Relaxed structures from a DFT study of a free-standing 0.35 nm thick (001) film of Ni2Si (Pnma); 6 atomic layers, both faces Ni-terminated and cut 0.64 Å above the next Si layer

They can include metastable forms, forms that only their symmetry keeps from distorting, and reference structures, such as a clean host or a free molecule. Many lattices were held, and may come from another functional.

A film (4 Ni and 2 Si atoms), relaxed in PBEsol:
6
Lattice="3.6987 0 0 0 4.9354 0 0 0 17.9" pbc="T T F"
Ni 0.925 0.303 7.7
Si 2.774 3.946 8.06
Ni 2.774 1.707 8.699
Ni 0.925 3.229 9.201
Si 0.925 0.989 9.84
Ni 2.774 4.633 10.2

A film (4 Ni and 2 Si atoms), relaxed in r2SCAN:
6
Lattice="3.6987 0 0 0 4.9354 0 0 0 17.9" pbc="T T F"
Ni 0.925 0.284 7.72
Si 2.774 3.925 8.048
Ni 2.774 1.707 8.698
Ni 0.925 3.229 9.202
Si 0.925 1.01 9.852
Ni 2.774 4.651 10.18
